Relaxed structures: amorphous SiO2/HfO2 with an oxide layer of 50% B and 50% Na

Each slab has the added oxide between SiO2 below and HfO2 above. Learned potentials melted, quenched and relaxed it. DFT then relaxed only its middle, for up to 12 steps.

A slab (B4Hf24Na4O104Si24), relaxed in r2SCAN:
160
Lattice="10.5 0 0 0 10.5 0 0 0 28" pbc="T T F"
O 9.89 1.242 5.11
O 2.17 0.05 5.151
O 4.675 0.869 5.176
O 7.197 1.579 5.353
O 4.207 8.718 5.512
O 5.341 3.475 5.631
Si 0.76 0.581 5.803
Si 3.661 10.243 5.781
Si 5.706 1.906 5.896
O 4.379 6.017 5.89
O 2.787 3.875 5.992
Si 8.631 1.666 6.103
Si 4.265 4.461 6.345
Si 4.683 7.5 6.503
O 0.191 9.733 6.51
O 1.183 1.843 6.729
O 8.65 3.185 6.692
O 0.354 4.46 6.661
O 6.298 7.531 6.764
Si 1.56 3.396 6.94
O 8.454 5.859 7.067
O 8.646 0.603 7.346
Si 9.352 4.511 7.296
O 3.704 10.429 7.406
O 5.608 1.663 7.513
O 8.622 8.437 7.648
Si 7.62 7.162 7.651
Si 9.533 9.768 7.653
O 3.813 7.754 7.859
O 4.452 4.374 7.969
Si 4.726 0.668 8.436
O 2.054 3.38 8.485
O 9.582 4.357 8.892
O 2.487 5.865 8.938
O 10.456 9.977 8.926
Si 3.186 4.422 8.974
O 7.082 6.787 9.133
O 5.779 10.117 9.125
Si 3.268 7.244 9.277
O 3.765 1.248 9.654
O 2.166 8.15 10.03
O 8.393 9.854 10.03
O 4.567 6.909 10.193
Si 10.148 5 10.314
O 0.052 6.585 10.285
Si 6.841 9.859 10.344
O 1.051 0.782 10.509
O 3.605 4.12 10.502
Si 6.169 6.94 10.464
Si 10.04 10.408 10.454
Si 2.581 0.938 10.819
O 0.936 4.157 10.892
Si 0.887 7.799 11.009
O 6.45 8.436 11.076
O 6.643 0.676 11.311
O 9.332 1.135 11.446
O 9.02 4.858 11.444
O 6.502 5.667 11.425
O 10.487 9.098 11.39
Na 5.067 2.368 11.491
Si 2.363 3.815 11.543
O 3.163 10.214 11.698
O 2.664 2.25 11.827
O 7.317 3.026 11.962
Si 7.874 1.476 12.053
Si 7.601 4.688 12.206
O 1.463 7.311 12.447
O 2.623 4.667 12.858
B 3.752 9.959 12.908
O 4.793 0.209 13.348
O 7.878 0.893 13.589
O 7.581 4.992 13.74
O 3.294 8.92 13.658
Si 2.157 7.777 13.841
B 3.238 5.202 13.941
Na 10.262 10.498 14.018
O 3.077 6.491 14.309
Hf 6.314 0.172 14.613
O 4.266 4.482 14.585
Na 5.91 6.368 14.608
Na 9.287 3.903 14.67
O 2.706 2.431 14.835
O 1.077 8.341 14.905
B 1.414 2.947 15.086
O 6.249 8.758 15.071
O 0.457 1.96 15.235
O 5.47 2.061 15.2
O 1.151 4.291 15.189
Si 4.133 3.017 15.298
O 7.124 0.263 16.587
O 9.866 10.197 16.835
O 4.135 3.097 16.924
O 9.432 3.79 16.87
O 1.98 6.704 16.871
O 9.92 6.809 16.902
O 4.853 6.989 16.913
O 1.941 10.235 16.874
Hf 0.861 8.432 16.961
Hf 5.809 8.692 17.043
O 4.668 10.406 16.983
Hf 0.733 5.055 17.145
Hf 0.711 1.289 17.2
Hf 5.84 1.701 17.386
O 1.444 3.172 17.414
O 6.553 3.659 17.614
O 7.525 8.505 18.1
B 6.201 4.785 18.328
Hf 8.565 10.359 18.328
Hf 3.446 6.793 18.355
Hf 8.534 3.415 18.491
Hf 8.814 6.934 18.533
Hf 3.287 10.211 18.496
Hf 3.048 3.177 18.627
O 7.346 5.484 18.616
O 2.228 8.456 18.589
O 7.435 1.578 18.663
O 2.325 5.08 18.679
O 2.122 1.349 18.82
O 9.897 1.59 18.79
O 4.97 5.021 18.885
O 4.758 8.634 18.948
O 9.985 8.613 18.92
O 4.662 1.609 18.997
O 9.984 5.114 18.97
O 3.609 3.338 20.61
O 8.86 3.332 20.606
O 3.602 6.848 20.614
O 8.854 6.842 20.606
O 3.6 10.345 20.611
O 8.85 10.343 20.604
O 0.887 3.34 20.798
O 6.137 3.34 20.798
O 0.88 6.842 20.805
O 6.129 6.843 20.807
O 0.878 10.343 20.805
O 6.128 10.341 20.806
Hf 5.015 1.592 21.093
Hf 10.265 1.592 21.09
Hf 5.02 5.089 21.094
Hf 10.271 5.088 21.089
Hf 5.013 8.593 21.099
Hf 10.265 8.593 21.091
Hf 2.353 3.34 22.192
Hf 7.604 3.337 22.189
Hf 2.351 6.842 22.195
Hf 7.603 6.84 22.191
Hf 2.349 10.343 22.195
Hf 7.601 10.341 22.191
O 1.201 1.595 22.62
O 3.644 1.592 22.567
O 6.454 1.593 22.619
O 8.894 1.587 22.564
O 1.207 5.089 22.618
O 3.647 5.091 22.563
O 6.459 5.088 22.619
O 8.898 5.086 22.557
O 1.202 8.592 22.618
O 3.642 8.597 22.571
O 6.454 8.591 22.621
O 8.894 8.592 22.561

A slab (B4Hf24Na4O104Si24), relaxed in r2SCAN:
160
Lattice="10.5 0 0 0 10.5 0 0 0 28" pbc="T T F"
O 2.688 8.373 5.072
O 5.634 8.903 5.111
O 8.114 7.74 5.169
O 8.917 5.226 5.404
O 0.233 7.231 5.393
O 9.83 2.774 5.616
O 2.514 5.866 5.741
O 7.098 3.295 5.82
Si 9.237 6.753 5.831
Si 4.132 8.754 5.773
O 1.936 1.716 5.892
Si 1.753 7.309 5.919
Si 7.04 8.724 5.915
O 4.581 2.198 6.081
Si 8.638 3.799 6.117
O 4.945 4.82 6.062
O 7.721 10.191 6.135
Si 0.407 1.832 6.443
O 3.812 10.216 6.381
O 10.269 0.332 6.488
Si 5.612 3.394 6.485
Si 3.354 1.25 6.593
Si 3.883 5.871 6.637
O 4.424 7.41 6.661
Si 8.854 0.055 7.247
O 6.888 8.104 7.437
O 9.16 6.843 7.454
O 1.863 7.658 7.538
O 8.757 3.938 7.744
O 0.353 2.418 7.982
O 8.46 1.379 8.097
O 5.71 3.415 8.089
O 3.043 1.366 8.161
O 3.432 5.638 8.192
Si 8.254 7.881 8.309
O 9.001 9.326 8.292
Si 9.342 2.672 8.575
Si 2.546 6.866 8.816
Si 3.473 1.454 9.699
Si 5.479 3.555 9.703
O 3.344 7.941 9.734
O 4.742 0.428 9.804
O 1.449 6.175 9.804
O 8.12 7.321 9.789
O 3.995 2.961 10.026
O 9.356 2.933 10.147
O 5.697 5.088 10.205
O 0.144 8.264 10.509
O 9.642 0.365 10.577
O 6.42 9.027 10.586
O 6.473 2.702 10.697
O 2.341 1.005 10.759
Si 5.311 10.09 11.04
Si 0.825 6.901 11.113
Si 7.564 8.014 11.137
Si 9.56 1.831 11.308
Si 3.454 7.905 11.366
Si 10.053 9.501 11.358
Si 5.695 5.809 11.665
O 4.363 6.676 11.791
O 4.096 9.321 11.809
O 10.477 5.938 12.037
O 6.95 6.793 11.975
O 2.032 7.525 12.041
O 8.682 8.843 11.982
Si 6.713 2.003 12.15
O 0.412 2.099 12.147
O 5.936 0.575 12.155
Si 1.606 0.962 12.229
O 8.307 1.83 12.314
O 0.708 10.036 12.377
O 5.582 4.764 12.846
B 10.273 5.442 13.378
O 2.469 1.091 13.53
O 6.193 2.658 13.532
O 8.947 5.677 13.808
B 5.905 3.956 13.885
Na 4.522 0.016 13.986
O 0.723 4.899 14.134
Na 2.336 6.416 14.224
O 3.436 8.46 14.475
Na 1.472 9.696 14.538
Na 1.181 2.706 14.779
O 7.421 8.519 14.868
O 10.443 7.991 15.115
O 6.619 0.313 15.158
O 5.856 4.388 15.153
Hf 8.772 7.005 15.197
B 7.305 9.703 15.491
B 3.55 8.288 15.768
O 4.442 7.407 16.416
O 2.656 9.039 16.619
O 2.323 3.388 16.695
O 10.159 3.086 16.794
O 9.82 6.216 16.784
O 7.222 6.425 16.839
O 7.55 2.846 16.883
O 1.974 6.372 16.867
O 7.681 9.698 16.891
Hf 6.449 1.152 17.065
Hf 6.227 4.395 17.094
Hf 0.671 8.066 17.081
O 0.054 9.922 17.083
Hf 0.759 4.637 17.198
O 5.059 2.537 17.4
Hf 6.04 8.212 17.466
O 5.089 10.111 17.468
O 4.579 4.924 18.118
Hf 3.315 3.026 18.296
Hf 9.007 2.856 18.41
Hf 3.325 6.46 18.39
Hf 8.641 6.311 18.511
Hf 3.344 9.755 18.462
Hf 9.153 10.036 18.502
O 9.833 8.016 18.619
O 2.68 1.12 18.747
O 7.431 1.015 18.81
O 9.95 4.681 18.806
O 10.001 1.233 18.932
O 7.353 4.621 18.85
O 2.107 4.679 18.913
O 4.616 8.026 18.858
O 2.023 8.159 18.908
O 7.307 7.982 18.964
O 3.274 2.872 20.57
O 8.526 2.864 20.572
O 3.281 6.364 20.57
O 8.529 6.367 20.57
O 3.279 9.863 20.573
O 8.529 9.864 20.572
O 0.75 2.865 20.767
O 6 2.866 20.766
O 0.756 6.368 20.762
O 6.005 6.367 20.769
O 0.753 9.866 20.768
O 6.003 9.865 20.764
Hf 1.866 1.116 21.057
Hf 7.117 1.116 21.056
Hf 1.868 4.617 21.054
Hf 7.117 4.616 21.056
Hf 1.872 8.117 21.056
Hf 7.121 8.116 21.057
Hf 4.529 2.866 22.154
Hf 9.78 2.864 22.156
Hf 4.534 6.366 22.156
Hf 9.787 6.366 22.151
Hf 4.537 9.864 22.154
Hf 9.784 9.864 22.156
O 3.24 1.121 22.525
O 8.489 1.117 22.529
O 3.237 4.619 22.531
O 8.489 4.619 22.527
O 3.245 8.115 22.53
O 8.495 8.117 22.53
O 0.429 1.115 22.583
O 5.68 1.114 22.579
O 0.43 4.616 22.577
O 5.679 4.615 22.58
O 0.436 8.114 22.579
O 5.686 8.117 22.581

A slab (B4Hf24Na4O104Si24), relaxed in r2SCAN:
160
Lattice="10.5 0 0 0 10.5 0 0 0 28" pbc="T T F"
O 8.064 9.692 5.061
O 6.904 7.275 5.302
O 8.141 2.042 5.502
O 1.685 6.778 5.572
O 9.667 7.594 5.576
O 1.143 9.414 5.566
O 4.306 6.373 5.698
Si 8.178 8.204 5.766
O 1.596 1.596 5.88
O 2.412 4.269 5.94
Si 8.206 0.493 6.056
Si 0.683 7.931 6.1
Si 2.838 5.842 6.226
O 10.346 3.455 6.254
Si 0.858 0.258 6.448
Si 5.647 7.048 6.354
Si 1.409 3.101 6.513
O 9.749 0.4 6.57
Si 8.802 3.103 6.579
O 8.108 4.556 6.754
O 5.395 8.51 7.084
O 6.993 0.261 7.15
O 7.948 8.412 7.387
O 6.148 6.028 7.502
O 0.767 7.976 7.73
O 2.857 6.079 7.819
Si 6.639 9.309 7.819
O 8.52 2.298 7.975
O 1.36 10.481 7.97
O 1.627 2.932 8.1
Si 7.375 5.182 8.071
Si 0.899 9.18 8.821
O 6.852 3.969 9.005
O 8.268 6.015 9.177
Si 7.586 2.549 9.326
Si 2.388 6.608 9.297
O 6.32 9.315 9.387
Si 1.337 3.72 9.47
O 2.079 8.262 9.539
O 6.633 1.3 9.617
O 1.388 5.353 9.602
O 10.274 3.458 9.669
O 10.283 9.686 9.83
O 2.168 2.889 10.571
O 3.396 6.608 10.572
Si 6.604 10.467 10.57
Na 4.085 9.04 10.65
O 8.26 2.665 10.828
Si 8.565 6.231 10.775
O 9.407 7.602 10.914
Si 9.631 3.449 11.141
Si 9.458 9.193 11.159
O 8.089 10.054 11.177
O 9.36 5.002 11.497
O 5.468 10.459 11.634
O 7.237 6.425 11.71
O 1.865 0.493 11.894
Si 1.717 2.151 11.959
O 0.093 2.557 12.119
Si 2.922 6.936 12.131
O 2.014 8.323 12.277
O 10.264 9.634 12.505
O 4.341 7.482 12.699
O 2.454 5.624 12.852
Si 1.377 9.726 12.858
B 7.351 6.906 12.985
O 2.727 2.614 13.071
Na 4.322 0.959 13.282
Na 8.88 0.919 13.435
O 8.243 7.766 13.5
O 6.388 6.565 13.966
O 4.907 3.346 14.188
Si 4.846 7.146 14.18
Hf 3.032 4.265 14.298
O 7.3 3.219 14.438
O 1.687 10.034 14.388
B 6.021 2.756 14.573
O 1.099 4.053 14.56
O 7.476 10.144 14.772
O 5.102 8.549 14.943
O 4.122 5.976 14.971
O 5.877 1.428 15.061
O 9.658 2.405 15.072
Hf 7.228 8.171 15.247
B 6.563 0.33 15.498
Si 8.471 3.452 15.546
O 8.973 4.981 15.518
O 1.698 1.676 15.619
Si 0.645 2.896 15.557
B 1.884 0.206 15.731
O 3.23 10.459 16.31
O 3.069 4.134 16.433
Na 4.324 2.109 16.627
O 8.552 7.708 16.631
O 6.145 10.278 16.708
O 5.998 7.244 16.845
O 0.939 10.237 16.752
O 5.695 3.994 16.93
O 0.464 3.729 16.993
O 3.341 7.335 17.009
O 8.16 3.056 17.072
Hf 4.42 5.515 17.145
O 0.528 7.27 17.078
Hf 4.412 8.993 17.147
Hf 9.927 5.593 17.188
O 8.739 0.282 17.376
Hf 9.837 9.137 17.487
Hf 6.928 3.798 18.418
O 8.316 5.536 18.358
Hf 7.197 0.097 18.544
Hf 1.97 0.41 18.524
O 3.134 2.023 18.451
Hf 1.946 3.646 18.476
Hf 7.178 7.229 18.525
Hf 1.977 7.267 18.525
O 3.083 5.429 18.681
O 3.103 9.15 18.686
O 6.264 1.914 18.921
O 0.577 5.461 18.941
O 8.37 8.835 18.934
O 5.79 8.99 18.869
O 0.67 1.945 19.019
O 5.8 5.595 18.956
O 0.602 9.018 19.03
O 1.779 0.227 20.625
O 7.028 0.233 20.633
O 1.779 3.733 20.626
O 7.035 3.73 20.634
O 1.783 7.229 20.626
O 7.034 7.223 20.631
O 4.503 0.232 20.828
O 9.749 0.23 20.817
O 4.504 3.729 20.819
O 9.755 3.734 20.83
O 4.507 7.229 20.827
O 9.755 7.233 20.822
Hf 0.364 1.98 21.106
Hf 5.619 1.982 21.117
Hf 0.37 5.484 21.111
Hf 5.621 5.479 21.114
Hf 0.368 8.983 21.107
Hf 5.617 8.981 21.114
Hf 3.028 0.229 22.212
Hf 8.282 0.229 22.214
Hf 3.031 3.729 22.21
Hf 8.283 3.731 22.22
Hf 3.031 7.229 22.213
Hf 8.284 7.23 22.215
O 1.732 1.98 22.578
O 4.173 1.984 22.638
O 6.985 1.984 22.593
O 9.427 1.975 22.634
O 1.733 5.485 22.588
O 4.176 5.475 22.633
O 6.986 5.479 22.592
O 9.429 5.485 22.639
O 1.736 8.982 22.582
O 4.177 8.979 22.638
O 6.988 8.979 22.584
O 9.43 8.982 22.635

A slab (B4Hf24Na4O104Si24), relaxed in r2SCAN:
160
Lattice="10.5 0 0 0 10.5 0 0 0 28" pbc="T T F"
O 3.106 8.949 5.084
O 0.48 10.253 5.113
O 5.95 8.423 5.235
O 4.925 0.256 5.565
O 8.492 9.428 5.672
O 8.967 1.576 5.813
Si 4.584 9.181 5.762
Si 1.683 9.349 5.807
O 7.892 6.78 5.91
Si 9.61 0.079 5.991
Si 7.364 8.308 6.079
O 0.907 7.991 6.2
O 6.48 2.259 6.328
O 8.209 4.13 6.504
O 10.202 5.732 6.623
Si 8.014 2.541 6.736
Si 5.309 1.259 6.769
Si 8.597 5.654 6.854
O 3.987 2.076 7.137
O 2.145 10.183 7.119
Si 0.682 6.831 7.279
O 4.511 8.769 7.356
O 10.131 0.107 7.549
O 2.105 6.207 7.651
O 7.072 8.589 7.663
O 5.833 0.377 8.031
Si 1.116 0.447 8.112
O 1.533 2.036 8.097
O 8.243 2.182 8.307
Si 3.064 2.583 8.335
Si 5.747 9.278 8.301
O 3.358 4.165 8.403
O 8.265 6.064 8.404
O 0.012 7.313 8.683
Si 2.675 5.5 8.97
O 3.955 6.382 9.499
O 3.715 1.958 9.645
B 8.437 5.737 9.678
O 1.321 10.488 9.653
O 5.444 8.671 9.756
Si 8.009 1.843 9.873
O 9.61 5.074 9.962
Si 0.159 6.327 10.05
O 1.585 5.584 10.154
Si 4.25 7.727 10.337
O 2.897 8.614 10.373
O 7.063 0.601 10.487
O 9.338 1.115 10.555
O 7.739 6.406 10.645
O 7.417 3.15 10.683
Si 2.164 9.948 10.922
Si 3.638 2.002 11.239
O 8.382 8.927 11.237
Si 8.363 0.021 11.356
O 10.168 7.116 11.385
O 3.28 0.457 11.582
O 2.469 2.983 11.723
Si 8.565 7.387 11.651
O 5.027 2.584 11.805
O 4.694 7.354 11.857
Si 6.484 3.223 12.027
O 1.196 9.594 12.172
O 6.357 4.755 12.6
O 8.481 0.295 12.939
B 2.054 3.532 12.924
O 2.59 7.493 12.977
B 3.958 7.65 12.957
O 0.663 3.442 13.082
O 7.945 7.003 13.123
O 7.01 2.4 13.319
O 8.824 4.606 13.27
Si 1.588 8.738 13.516
Si 7.486 5.465 13.584
O 2.845 3.992 13.881
Si 8.039 1.388 14.057
Si 9.931 3.765 14.077
O 4.585 8.165 14.061
O 0.395 8.153 14.326
O 2.697 9.605 14.419
O 9.322 2.301 14.515
Na 1.537 6.074 14.486
Na 5 3.919 14.563
B 3.908 9.076 14.851
O 6.962 5.394 15.094
Na 8.838 8.115 15.056
O 7.314 0.598 15.233
Na 1.698 2.649 15.327
O 0.008 4.626 15.305
O 4.44 9.457 16.023
O 5.108 3.978 16.944
O 8.753 6.597 17.028
O 8.861 9.349 17.023
O 1.724 1.284 17.077
O 1.863 3.993 17.123
O 8.674 4.102 17.142
O 1.796 6.479 17.085
Hf 7.176 0.222 17.206
O 5.229 1.1 17.227
Hf 6.966 5.254 17.22
O 5.151 6.509 17.159
O 1.652 9.295 17.18
O 8.892 1.35 17.264
Hf 10.474 5.158 17.314
Hf 3.369 10.491 17.402
Hf 3.489 5.183 17.57
Hf 0.007 10.457 17.594
O 6.769 9.018 18.318
Hf 8.711 7.882 18.548
Hf 5.237 2.605 18.606
Hf 1.7 7.832 18.6
Hf 1.758 2.634 18.669
Hf 8.692 2.753 18.674
Hf 5.247 7.776 18.679
O 3.618 8.992 18.708
O 0.011 3.771 18.822
O 6.878 3.817 18.775
O 3.535 3.774 19.001
O 7.024 6.521 19.04
O 10.478 6.502 19.013
O 10.439 9.006 18.983
O 3.438 1.242 19.088
O 7.037 1.284 19.053
O 3.444 6.487 19.139
O 0.098 1.244 19.154
O 1.742 2.4 20.76
O 5.244 2.4 20.764
O 8.744 2.401 20.763
O 5.244 7.648 20.766
O 1.745 7.652 20.769
O 8.747 7.652 20.766
O 1.747 5.125 20.959
O 5.246 5.121 20.96
O 8.747 5.125 20.963
O 1.747 10.373 20.962
O 5.247 10.371 20.958
O 8.745 10.373 20.96
Hf 3.497 0.986 21.244
Hf 6.997 0.988 21.247
Hf 10.495 0.988 21.244
Hf 3.497 6.238 21.249
Hf 6.997 6.237 21.248
Hf 10.496 6.24 21.251
Hf 1.746 3.65 22.346
Hf 5.245 3.649 22.349
Hf 8.746 3.649 22.349
Hf 1.745 8.902 22.354
Hf 5.246 8.9 22.35
Hf 8.745 8.901 22.351
O 3.495 2.354 22.714
O 6.997 2.353 22.721
O 10.495 2.354 22.716
O 3.497 7.604 22.722
O 6.996 7.605 22.719
O 10.495 7.606 22.725
O 3.496 4.795 22.774
O 6.995 4.795 22.775
O 10.499 4.795 22.773
O 3.497 10.047 22.774
O 6.994 10.046 22.774
O 10.495 10.048 22.773

A slab (B4Hf24Na4O104Si24), relaxed in r2SCAN:
160
Lattice="10.5 0 0 0 10.5 0 0 0 28" pbc="T T F"
O 5.563 3.87 5.038
O 8.309 4.967 5.052
O 2.836 3.386 5.272
O 0.028 6.51 5.311
O 0.514 9.245 5.427
O 0.252 3.848 5.535
O 1.137 1.319 5.729
Si 7.028 4.199 5.739
Si 9.777 5.136 5.773
O 6.629 0.207 5.932
O 7.637 2.713 5.948
Si 4.324 3.213 5.914
O 9.182 0.542 5.951
O 4.456 1.588 6.042
Si 1.472 2.885 6.008
Si 0.607 7.782 6.141
O 4.326 9.26 6.091
Si 0.201 0.11 6.262
Si 7.81 1.194 6.447
Si 5.103 0.162 6.484
O 2.194 7.564 6.46
O 6.644 5.121 7.034
Si 3.623 8.075 7.03
O 4.559 6.758 7.244
O 4.365 4.037 7.336
O 9.522 5.233 7.361
O 10.154 7.907 7.465
O 1.792 2.909 7.6
Si 5.218 5.362 7.803
O 0.399 10.289 7.884
O 7.838 1.337 8.049
O 5.194 0.178 8.091
O 3.38 8.829 8.456
O 1.713 5.534 8.597
Si 10.381 8.952 8.697
Si 1.564 3.917 8.835
O 7.984 3.7 8.867
Si 9.271 4.642 8.861
Si 4.119 10.073 9.18
O 0.028 3.705 9.293
Si 7.572 2.253 9.396
O 5.445 5.595 9.357
O 3.121 0.803 9.478
O 0.995 8.085 9.55
O 9.11 9.342 9.553
Si 1.663 6.628 9.839
O 2.661 3.412 9.904
O 6.114 2.56 10.122
O 8.988 5.678 10.087
O 3.189 6.663 10.335
Si 2.912 1.958 10.568
O 6.909 8.521 10.632
O 4.615 9.525 10.613
O 8.437 1.725 10.669
Si 4.577 5.935 10.677
Si 8.431 8.865 10.926
O 0.822 5.93 11.02
O 1.581 1.679 11.385
O 4.569 4.524 11.432
Si 5.341 3.103 11.465
Si 9.779 6.132 11.463
O 4.136 2.032 11.636
O 9.228 7.666 11.619
Si 5.564 8.607 11.565
O 5.266 6.982 11.674
O 0.951 9.687 11.991
O 8.433 10.007 12.042
Si 8.6 1.086 12.148
Si 1.001 0.726 12.516
O 10.043 1.409 12.765
O 6.201 3.313 12.83
O 9.564 5.589 12.954
B 0.689 8.805 13.03
O 1.15 7.545 13.077
O 5.647 9.002 13.08
O 7.539 1.476 13.307
Na 7.24 7.092 13.471
B 6.906 2.607 13.773
O 1.809 0.776 13.9
O 10.465 9.271 14.123
Na 1.84 3.143 14.352
Na 3.344 7.798 14.352
Hf 10.434 6.726 14.576
Na 6.129 10.409 14.647
O 6.92 2.894 15.083
O 8.631 7.389 15.235
Hf 0.606 0.153 15.483
O 0.143 2.033 15.638
O 0.499 5.108 15.597
O 1.456 7.527 15.698
O 3.755 5.419 15.806
O 3.225 2.116 16.09
B 3.458 0.808 16.343
B 4.886 5.928 16.336
O 4.643 0.208 16.387
O 6.862 9.591 16.597
O 5.815 4.88 16.742
O 2.299 10.472 16.679
O 9.708 9.959 16.798
O 5.149 7.09 16.926
Hf 8.364 8.401 16.908
Hf 7.193 3.244 17.047
Hf 0.278 3.401 17.076
O 8.934 4.272 17.08
Hf 3.997 3.699 17.19
Hf 1.506 6.253 17.215
O 2.117 4.168 17.316
O 10.121 7.104 17.584
O 7.849 1.533 17.709
O 5.453 2.339 17.762
Hf 6.013 0.264 18.021
O 2.636 7.522 18.203
O 7.587 7.117 18.299
O 0.103 2.052 18.454
Hf 2.435 9.378 18.49
Hf 9.432 0.519 18.597
Hf 9.135 5.713 18.601
Hf 5.872 6.066 18.637
O 0.403 4.889 18.828
O 4.313 4.739 18.913
O 7.317 4.613 18.969
O 4.286 9.904 18.969
O 7.688 9.853 19.015
O 0.567 9.775 19.057
O 2.335 0.672 20.664
O 5.84 0.67 20.663
O 9.339 0.673 20.665
O 2.345 5.922 20.678
O 5.843 5.921 20.678
O 9.346 5.927 20.684
O 2.34 3.396 20.869
O 5.842 3.395 20.866
O 9.342 3.399 20.872
O 2.344 8.643 20.861
O 5.842 8.64 20.862
O 9.343 8.645 20.87
Hf 0.594 9.761 21.146
Hf 4.093 9.759 21.144
Hf 7.591 9.758 21.148
Hf 0.592 4.513 21.165
Hf 4.092 4.51 21.158
Hf 7.592 4.513 21.163
Hf 2.339 1.92 22.252
Hf 5.84 1.92 22.251
Hf 9.339 1.921 22.253
Hf 2.345 7.176 22.259
Hf 5.843 7.174 22.26
Hf 9.345 7.177 22.266
O 0.587 0.626 22.621
O 4.09 0.627 22.616
O 7.589 0.626 22.62
O 0.6 5.88 22.641
O 4.095 5.879 22.632
O 7.593 5.879 22.638
O 0.59 3.067 22.687
O 4.09 3.068 22.681
O 7.589 3.068 22.685
O 0.597 8.323 22.68
O 4.094 8.324 22.68
O 7.591 8.322 22.681

A slab (B4Hf24Na4O104Si24), relaxed in r2SCAN:
160
Lattice="10.5 0 0 0 10.5 0 0 0 28" pbc="T T F"
O 8.124 0.929 5.024
O 9.106 3.44 5.225
O 7.974 6.078 5.168
O 7.489 8.835 5.241
O 5.513 0.102 5.337
O 0.269 1.223 5.296
Si 9.298 1.867 5.662
Si 7.098 10.354 5.686
O 2.879 0.58 5.837
O 4.642 2.486 5.929
Si 8.251 4.642 5.947
Si 7.268 7.373 5.922
O 5.643 7.14 5.962
O 6.774 4.021 6.147
O 1.047 9.253 6.101
Si 1.318 0.357 6.217
Si 4.408 0.924 6.221
O 4.247 4.987 6.184
O 2.831 7.26 6.28
Si 5.257 3.793 6.615
Si 4.265 6.544 6.604
Si 1.547 7.996 7.007
O 7.22 0.104 7.298
O 9.171 1.807 7.282
O 9.016 5.047 7.336
O 0.276 7.023 7.29
O 8.074 7.434 7.355
O 4.71 0.629 7.811
O 1.049 0.831 7.754
Si 9.333 6.546 7.91
O 5.75 8.758 8.114
O 5.366 3.629 8.228
O 4.401 6.579 8.226
Si 10.263 1.562 8.435
O 2.059 8.61 8.415
Si 6.03 10.327 8.352
O 2.837 3.448 8.788
O 0.229 2.976 9.064
Si 5.099 7.692 9.146
Si 4.317 3.577 9.392
O 9.314 6.56 9.515
O 9.688 0.595 9.597
O 6.369 0.156 9.909
Si 1.596 3.273 9.882
Si 2.453 8.582 9.984
O 6.218 7.09 10.132
O 4.062 8.477 10.086
O 4.747 2.446 10.498
O 4.502 4.8 10.512
O 1.446 4.646 10.694
O 1.864 7.25 10.664
O 2.029 9.953 10.67
O 9.883 8.748 10.809
O 1.872 2.043 10.87
Si 9.421 7.219 10.983
Si 9.696 10.345 11.022
Si 6.681 10.448 11.492
Si 4.841 3.653 11.627
Si 1.47 5.986 11.605
O 8.266 0.053 11.729
Si 6.465 7.432 11.693
Si 1.848 0.672 11.765
O 10.362 6.278 11.904
O 8.052 7.108 11.861
O 6.156 9 11.988
O 0.217 0.456 12.116
O 6.293 3.592 12.374
O 6.12 0.978 12.624
O 3.706 3.472 12.717
O 5.614 6.496 12.676
Na 8.612 4.857 12.849
O 2.723 0.623 13.043
O 2.243 5.88 12.967
Si 6.322 2.358 13.473
B 3.778 3.031 14.016
B 5.453 6.491 14.072
Na 4.336 10.357 14.19
O 7.643 2.615 14.333
O 4.986 2.39 14.418
O 4.588 5.653 14.632
Na 9.678 0.027 14.73
O 6.24 7.353 14.792
O 2.856 3.367 14.892
Hf 2.582 5.528 14.947
O 8.664 5.471 15.032
O 0.56 5.135 15.209
B 9.97 5.844 15.481
O 2.305 7.414 15.52
O 7.959 9.178 15.73
Hf 7.716 3.646 16.12
Hf 7.752 7.175 16.08
O 9.92 7.052 16.19
Na 1.166 2.911 16.296
B 7.491 10.188 16.506
O 6.79 5.309 16.778
O 0.087 9.941 16.789
O 8.233 0.758 16.917
O 9.456 3.616 16.874
Hf 1.274 8.351 16.922
O 3.055 4.775 17.025
O 6.169 10.186 16.983
O 6.271 2.669 17.116
O 2.902 1.78 17.223
O 3.12 9.418 17.209
Hf 4.332 3.1 17.517
Hf 4.937 8.645 17.719
O 6.85 7.59 17.849
O 0.444 1.943 18.434
O 1.485 7.181 18.429
Hf 9.836 0.313 18.517
O 4.468 6.917 18.523
Hf 2.922 0.46 18.68
Hf 6.735 1.058 18.746
Hf 6.345 5.785 18.742
Hf 9.813 3.536 18.826
Hf 2.699 5.739 18.752
O 4.707 1.748 18.957
O 8.377 2.078 19.118
O 4.707 4.476 19.098
O 1.134 4.469 19.226
O 8.053 4.736 19.189
O 4.652 9.762 19.239
O 1.178 9.936 19.18
O 8.04 9.969 19.21
O 2.883 0.583 20.858
O 6.384 0.583 20.86
O 9.884 0.576 20.861
O 2.884 5.834 20.863
O 6.383 5.836 20.865
O 9.887 5.826 20.865
O 9.884 8.55 21.046
O 2.885 3.308 21.059
O 6.388 3.309 21.053
O 9.886 3.3 21.056
O 2.885 8.557 21.06
O 6.383 8.557 21.058
Hf 1.134 4.422 21.348
Hf 4.636 4.426 21.344
Hf 8.138 4.424 21.347
Hf 1.133 9.67 21.339
Hf 4.634 9.674 21.345
Hf 8.135 9.672 21.341
Hf 2.883 1.835 22.444
Hf 6.385 1.839 22.442
Hf 9.884 1.833 22.446
Hf 2.884 7.085 22.449
Hf 6.384 7.089 22.45
Hf 9.885 7.088 22.445
O 1.133 0.54 22.812
O 4.631 0.545 22.815
O 8.133 0.543 22.813
O 1.137 5.793 22.819
O 4.633 5.795 22.817
O 8.135 5.795 22.818
O 1.132 2.982 22.876
O 4.637 2.986 22.868
O 8.135 2.985 22.873
O 1.129 8.235 22.871
O 4.635 8.237 22.877
O 8.138 8.237 22.869
